Relaxed structures: Cmcm Pd3S(110) on Fm-3m Cu(111)

2 cells of Pd3S(110) on 10 of Cu(111), with [1-10] along [1-21]; the film is strained by +0.2% and −4.0% in the plane and +2.3% along its normal. The learned potential PET-MAD placed the film on the substrate, for up to three pairs of terminations. DFT then relaxed up to 6 Å on each side of the interface, with the rest of the substrate held and the rest of the film rigid, and the same atoms of each slab alone.

The interface (60 Cu, 36 Pd and 12 S atoms), relaxed in r2SCAN+rVV10:
108
Lattice="0 4.3716 0 -12.6197 0 0 0 0 38.4" pbc="T T F"
Cu -11.357 0.724 7.183
Cu -8.833 0.724 7.183
Cu -6.309 0.724 7.183
Cu -3.785 0.724 7.183
Cu -1.261 0.724 7.183
Cu -10.095 2.909 7.183
Cu -7.571 2.909 7.183
Cu -5.047 2.909 7.183
Cu -2.523 2.909 7.183
Cu 0.001 2.909 7.183
Cu -10.096 1.452 9.211
Cu -7.572 1.452 9.211
Cu -5.048 1.452 9.211
Cu -2.524 1.452 9.211
Cu 0 1.452 9.211
Cu -11.358 3.638 9.211
Cu -8.834 3.638 9.211
Cu -6.31 3.638 9.211
Cu -3.786 3.638 9.211
Cu -1.262 3.638 9.211
Cu -12.615 0.002 11.243
Cu -10.091 0.002 11.243
Cu -7.567 0.002 11.243
Cu -5.043 0.002 11.243
Cu -2.519 0.002 11.243
Cu -11.353 2.188 11.243
Cu -8.829 2.188 11.243
Cu -6.305 2.188 11.243
Cu -3.781 2.188 11.243
Cu -1.257 2.188 11.243
Cu -11.359 0.727 13.283
Cu -8.828 0.711 13.291
Cu -6.296 0.728 13.283
Cu -3.777 0.73 13.296
Cu -1.26 0.73 13.297
Cu -12.617 2.912 13.296
Cu -10.087 2.91 13.302
Cu -7.568 2.91 13.302
Cu -5.038 2.912 13.295
Cu -2.518 2.92 13.289
Cu -10.073 1.409 15.319
Cu -7.58 1.411 15.318
Cu -2.518 1.496 15.341
Cu -11.354 3.646 15.335
Cu -6.299 3.647 15.333
Cu -3.788 3.642 15.339
Cu -1.246 3.64 15.339
Cu -5.023 1.445 15.355
Cu -0.011 1.443 15.355
Cu -8.827 3.575 15.386
Cu -2.518 0.088 17.277
Cu -11.252 2.126 17.271
Cu -6.404 2.132 17.272
Cu -5.02 0.044 17.424
Cu -0.016 0.039 17.425
Cu -10.08 4.35 17.407
Cu -7.573 4.353 17.399
Cu -8.827 2.122 17.516
Cu -3.741 2.217 17.468
Cu -1.288 2.212 17.468
S -5.378 2.85 19.054
S -12.264 2.854 19.058
Pd -2.486 3.52 19.534
Pd -8.813 3.763 19.522
Pd -10.406 1.593 19.824
Pd -7.223 1.594 19.837
Pd -4.066 1.386 20.196
Pd -0.931 1.386 20.226
Pd -11.729 3.875 20.974
Pd -5.883 3.881 20.972
S -8.817 0.801 21.429
S -2.509 0.507 21.622
Pd -8.844 2.948 22.154
Pd -2.545 2.733 22.257
Pd -11.949 1.698 22.58
Pd -5.669 1.701 22.577
S -11.965 3.909 23.326
S -5.691 3.911 23.324
Pd -8.83 0.727 23.884
Pd -2.519 0.654 23.975
Pd -10.412 2.901 24.64
Pd -7.256 2.903 24.64
Pd -4.102 2.901 24.64
Pd -0.946 2.903 24.64
Pd -11.983 0.751 25.302
Pd -5.673 0.751 25.302
S -8.822 1.959 26.003
S -2.512 1.959 26.003
Pd -8.745 4.185 26.638
Pd -2.435 4.185 26.638
Pd -12.016 2.929 27.055
Pd -5.706 2.929 27.055
S -12.018 0.719 27.884
S -5.708 0.719 27.884
Pd -8.176 2.053 28.183
Pd -1.866 2.053 28.183
Pd -10.116 4.265 28.864
Pd -3.807 4.265 28.864
Pd -7.282 4.268 29.563
Pd -0.972 4.268 29.563
Pd -11.868 2.109 29.726
Pd -5.558 2.109 29.726
Pd -9.21 2.046 30.661
Pd -2.9 2.046 30.661
S -8.925 4.221 31.246
S -2.615 4.221 31.246
Pd -11.233 4.254 31.252
Pd -4.923 4.254 31.252

The strained slab of Cmcm Pd3S(110) alone (36 Pd and 12 S atoms), relaxed in r2SCAN+rVV10:
48
Lattice="0 4.3716 0 -12.6197 0 0 0 0 25.6" pbc="T T F"
S -11.982 2.655 6.627
S -5.672 2.655 6.627
Pd -8.822 3.703 7.399
Pd -2.512 3.703 7.399
Pd -10.443 1.565 7.926
Pd -7.207 1.569 7.936
Pd -4.133 1.565 7.925
Pd -0.897 1.568 7.936
Pd -11.978 3.829 8.569
Pd -5.668 3.829 8.569
S -8.828 0.671 9.266
S -2.518 0.671 9.266
Pd -8.843 2.869 10.015
Pd -2.534 2.869 10.015
Pd -11.969 1.666 10.315
Pd -5.659 1.666 10.315
S -11.987 3.874 11.001
S -5.677 3.874 11.001
Pd -8.833 0.706 11.668
Pd -2.523 0.706 11.667
Pd -10.413 2.917 12.358
Pd -7.257 2.919 12.358
Pd -4.103 2.917 12.358
Pd -0.947 2.919 12.358
Pd -11.983 0.767 13.02
Pd -5.673 0.767 13.02
S -8.822 1.975 13.721
S -2.513 1.975 13.721
Pd -8.745 4.201 14.356
Pd -2.436 4.201 14.356
Pd -12.017 2.945 14.773
Pd -5.707 2.945 14.773
S -12.019 0.735 15.602
S -5.709 0.735 15.602
Pd -8.177 2.069 15.901
Pd -1.867 2.069 15.901
Pd -10.117 4.281 16.582
Pd -3.807 4.281 16.582
Pd -7.282 4.285 17.281
Pd -0.973 4.285 17.281
Pd -11.869 2.125 17.444
Pd -5.559 2.125 17.444
Pd -9.211 2.063 18.378
Pd -2.901 2.063 18.378
S -8.926 4.237 18.964
S -2.616 4.237 18.964
Pd -11.234 4.27 18.97
Pd -4.924 4.27 18.97

The interface (60 Cu, 36 Pd and 12 S atoms), relaxed in r2SCAN+rVV10:
108
Lattice="0 4.3716 0 -12.6197 0 0 0 0 38.4" pbc="T T F"
Cu -11.357 0.724 6.997
Cu -8.833 0.724 6.997
Cu -6.309 0.724 6.997
Cu -3.785 0.724 6.997
Cu -1.261 0.724 6.997
Cu -10.095 2.909 6.997
Cu -7.571 2.909 6.997
Cu -5.047 2.909 6.997
Cu -2.523 2.909 6.997
Cu 0.001 2.909 6.997
Cu -10.096 1.452 9.025
Cu -7.572 1.452 9.025
Cu -5.048 1.452 9.025
Cu -2.524 1.452 9.025
Cu 0 1.452 9.025
Cu -11.358 3.638 9.025
Cu -8.834 3.638 9.025
Cu -6.31 3.638 9.025
Cu -3.786 3.638 9.025
Cu -1.262 3.638 9.025
Cu -12.615 0.002 11.057
Cu -10.091 0.002 11.057
Cu -7.567 0.002 11.057
Cu -5.043 0.002 11.057
Cu -2.519 0.002 11.057
Cu -11.353 2.188 11.057
Cu -8.829 2.188 11.057
Cu -6.305 2.188 11.057
Cu -3.781 2.188 11.057
Cu -1.257 2.188 11.057
Cu -11.354 0.724 13.131
Cu -8.829 0.747 13.113
Cu -6.31 0.72 13.125
Cu -3.784 0.746 13.106
Cu -1.251 0.734 13.122
Cu -12.606 2.901 13.094
Cu -10.087 2.913 13.101
Cu -7.56 2.919 13.113
Cu -5.059 2.919 13.099
Cu -2.523 2.912 13.086
Cu -11.346 3.58 15.146
Cu -3.796 3.636 15.087
Cu -1.253 3.571 15.094
Cu -8.823 3.656 15.116
Cu -12.611 1.44 15.226
Cu -10.11 1.449 15.182
Cu -2.509 1.437 15.168
Cu -7.55 1.464 15.172
Cu -5.068 1.459 15.157
Cu -6.302 3.615 15.228
Cu -8.824 2.271 17.106
Cu -3.814 2.251 17.109
Cu -2.458 4.244 17.077
Cu -0.05 4.231 17.078
Cu -10.138 4.311 17.146
Cu -7.598 0.04 17.189
Cu -4.946 0.05 17.171
Cu -1.305 2.053 17.39
Cu -6.314 2.208 17.43
Cu -11.346 2.071 17.47
Pd -9.032 0.978 19.142
Pd -3.123 1.018 19.09
Pd -11.63 4.118 19.288
Pd -6.194 4.26 19.321
S -12.211 1.977 19.812
S -6.054 2.086 19.97
Pd -2.861 3.226 20.637
Pd -9.149 3.233 20.722
Pd -1.238 1.085 21.149
Pd -10.744 1.15 21.438
Pd -7.566 1.146 21.444
Pd -4.467 1.136 21.386
Pd -12.351 3.327 21.936
Pd -6.003 3.365 22.017
S -2.792 0.163 22.598
S -9.163 0.139 22.708
Pd -2.748 2.361 23.331
Pd -9.158 2.362 23.42
Pd -12.406 1.175 23.683
Pd -5.972 1.2 23.738
S -12.312 3.389 24.361
S -5.986 3.413 24.395
Pd -9.15 0.203 25.074
Pd -2.84 0.203 25.074
Pd -10.727 2.429 25.74
Pd -7.571 2.43 25.741
Pd -4.417 2.429 25.74
Pd -1.261 2.43 25.741
Pd -12.309 0.277 26.422
Pd -5.999 0.277 26.422
S -9.146 1.484 27.108
S -2.836 1.484 27.108
Pd -9.167 3.704 27.77
Pd -2.858 3.704 27.77
Pd -12.286 2.483 28.083
Pd -5.976 2.483 28.083
S -12.309 0.325 28.833
S -5.999 0.325 28.833
Pd -9.16 1.542 29.506
Pd -2.85 1.542 29.506
Pd -10.715 3.804 30.179
Pd -7.603 3.801 30.158
Pd -4.405 3.804 30.179
Pd -1.293 3.801 30.158
Pd -12.321 1.659 30.718
Pd -6.011 1.659 30.718
S -9.15 2.696 31.466
S -2.841 2.696 31.466

The strained slab of Cmcm Pd3S(110) alone (36 Pd and 12 S atoms), relaxed in r2SCAN+rVV10:
48
Lattice="0 4.3716 0 -12.6197 0 0 0 0 25.6" pbc="T T F"
S -12.177 1.125 6.536
S -5.867 1.125 6.536
Pd -9.89 1.07 6.647
Pd -3.581 1.07 6.647
Pd -11.929 3.29 7.329
Pd -5.619 3.29 7.329
Pd -9.239 3.232 8.121
Pd -2.929 3.232 8.121
Pd -7.48 1.116 8.231
Pd -1.171 1.116 8.231
Pd -11.021 1.077 9.008
Pd -4.712 1.077 9.008
Pd -6.773 3.348 9.754
Pd -0.463 3.348 9.754
S -9.067 0.262 9.955
S -2.757 0.262 9.955
Pd -9.166 2.396 10.839
Pd -2.857 2.396 10.84
Pd -12.341 1.214 11.243
Pd -6.031 1.214 11.243
S -12.275 3.444 11.926
S -5.965 3.444 11.926
Pd -9.135 0.229 12.573
Pd -2.826 0.229 12.573
Pd -10.712 2.454 13.239
Pd -7.556 2.456 13.239
Pd -4.402 2.454 13.239
Pd -1.246 2.456 13.239
Pd -12.294 0.303 13.921
Pd -5.984 0.303 13.921
S -9.131 1.51 14.607
S -2.822 1.51 14.607
Pd -9.153 3.73 15.269
Pd -2.843 3.73 15.269
Pd -12.271 2.508 15.581
Pd -5.962 2.508 15.581
S -12.294 0.35 16.332
S -5.984 0.35 16.332
Pd -9.145 1.568 17.005
Pd -2.835 1.568 17.005
Pd -10.7 3.829 17.678
Pd -7.588 3.826 17.657
Pd -4.39 3.829 17.678
Pd -1.278 3.826 17.657
Pd -12.306 1.685 18.216
Pd -5.997 1.685 18.216
S -9.136 2.722 18.965
S -2.826 2.722 18.965

The interface (60 Cu, 36 Pd and 12 S atoms), relaxed in r2SCAN+rVV10:
108
Lattice="0 4.3716 0 -12.6197 0 0 0 0 38.4" pbc="T T F"
Cu -11.357 0.724 6.978
Cu -8.833 0.724 6.978
Cu -6.309 0.724 6.978
Cu -3.785 0.724 6.978
Cu -1.261 0.724 6.978
Cu -10.095 2.909 6.978
Cu -7.571 2.909 6.978
Cu -5.047 2.909 6.978
Cu -2.523 2.909 6.978
Cu 0.001 2.909 6.978
Cu -10.096 1.452 9.005
Cu -7.572 1.452 9.005
Cu -5.048 1.452 9.005
Cu -2.524 1.452 9.005
Cu 0 1.452 9.005
Cu -11.358 3.638 9.005
Cu -8.834 3.638 9.005
Cu -6.31 3.638 9.005
Cu -3.786 3.638 9.005
Cu -1.262 3.638 9.005
Cu -12.615 0.002 11.038
Cu -10.091 0.002 11.038
Cu -7.567 0.002 11.038
Cu -5.043 0.002 11.038
Cu -2.519 0.002 11.038
Cu -11.353 2.188 11.038
Cu -8.829 2.188 11.038
Cu -6.305 2.188 11.038
Cu -3.781 2.188 11.038
Cu -1.257 2.188 11.038
Cu -11.348 0.739 13.089
Cu -8.825 0.722 13.092
Cu -6.312 0.738 13.066
Cu -3.782 0.731 13.071
Cu -1.248 0.739 13.081
Cu -12.607 2.925 13.097
Cu -10.088 2.924 13.116
Cu -7.579 2.913 13.101
Cu -5.046 2.929 13.077
Cu -2.514 2.923 13.092
Cu -12.603 1.449 15.138
Cu -10.05 1.423 15.128
Cu -7.565 1.425 15.146
Cu -2.545 1.423 15.104
Cu -5.042 1.455 15.082
Cu -3.782 3.618 15.13
Cu -6.324 3.659 15.109
Cu -1.253 3.661 15.146
Cu -8.817 3.633 15.207
Cu -11.344 3.664 15.163
Cu -1.364 2.153 17.049
Cu -5.062 0.036 17.096
Cu -11.214 2.163 17.073
Cu -6.268 2.214 17.055
Cu -8.772 2.197 17.209
Cu -3.82 2.193 17.187
Cu -2.57 4.336 17.236
Cu -12.615 0.016 17.256
Cu -10.056 4.351 17.32
Cu -7.573 0.031 17.357
Pd -12.607 2.386 19.051
Pd -2.615 1.486 19.32
S -6.32 0.299 19.355
Pd -9.903 1.573 19.38
Pd -7.218 2.441 19.359
Pd -4.217 3.651 19.352
S -0.125 0.207 19.663
Pd -7.982 0.109 20.949
Pd -10.973 3.745 20.88
Pd -1.859 3.659 20.887
Pd -5.078 1.589 20.953
Pd -0.061 1.618 21.591
S -3.609 2.94 22.207
S -9.271 3.031 22.205
Pd -3.183 0.766 22.811
Pd -9.717 0.881 22.841
Pd -5.88 3.948 22.785
Pd -0.171 3.874 23.191
S -6.428 1.771 23.837
S -0.115 1.743 23.882
Pd -9.579 2.974 24.546
Pd -3.269 2.974 24.546
Pd -11.156 0.828 25.211
Pd -8 0.829 25.212
Pd -4.846 0.828 25.211
Pd -1.69 0.829 25.212
Pd -6.417 3.049 25.873
Pd -0.107 3.049 25.873
S -9.576 4.272 26.584
S -3.266 4.272 26.584
Pd -9.587 2.122 27.231
Pd -3.277 2.122 27.231
Pd -6.423 0.879 27.555
Pd -0.114 0.879 27.555
S -6.42 3.093 28.275
S -0.11 3.093 28.275
Pd -9.576 4.331 28.914
Pd -3.266 4.331 28.914
Pd -11.181 2.142 29.618
Pd -7.979 2.146 29.612
Pd -4.872 2.142 29.618
Pd -1.669 2.146 29.612
Pd -6.428 4.351 30.227
Pd -0.118 4.351 30.227
S -9.575 1.231 31.062
S -3.266 1.231 31.062
Pd -9.586 3.438 31.517
Pd -3.276 3.438 31.517

The strained slab of Cmcm Pd3S(110) alone (36 Pd and 12 S atoms), relaxed in r2SCAN+rVV10:
48
Lattice="0 4.3716 0 -12.6197 0 0 0 0 25.6" pbc="T T F"
S -6.369 4.038 6.484
S -0.216 4.051 6.49
Pd -12.129 1.836 6.619
Pd -7.079 1.825 6.621
Pd -9.606 1.711 7.741
Pd -3.297 1.613 7.83
Pd -11.231 3.922 8.239
Pd -7.975 3.922 8.23
Pd -4.912 3.821 8.267
Pd -1.677 3.823 8.266
Pd -6.381 1.724 9.113
Pd -0.211 1.724 9.111
S -9.6 3.094 9.64
S -3.294 3.08 9.704
Pd -9.588 0.873 10.385
Pd -3.281 0.868 10.429
Pd -6.481 3.97 10.721
Pd -0.105 3.97 10.723
S -6.432 1.832 11.423
S -0.135 1.832 11.421
Pd -9.594 3.038 12.104
Pd -3.284 3.038 12.104
Pd -11.171 0.891 12.77
Pd -8.015 0.893 12.77
Pd -4.861 0.891 12.77
Pd -1.705 0.893 12.77
Pd -6.432 3.113 13.432
Pd -0.122 3.113 13.432
S -9.591 4.335 14.142
S -3.281 4.335 14.142
Pd -9.602 2.186 14.789
Pd -3.292 2.186 14.789
Pd -6.438 0.943 15.113
Pd -0.129 0.943 15.113
S -6.435 3.156 15.833
S -0.126 3.156 15.833
Pd -9.591 0.023 16.473
Pd -3.281 0.023 16.473
Pd -11.197 2.206 17.177
Pd -7.994 2.21 17.17
Pd -4.887 2.206 17.177
Pd -1.684 2.21 17.17
Pd -6.443 0.043 17.786
Pd -0.133 0.043 17.786
S -9.591 1.294 18.62
S -3.281 1.294 18.62
Pd -9.601 3.501 19.075
Pd -3.291 3.501 19.075
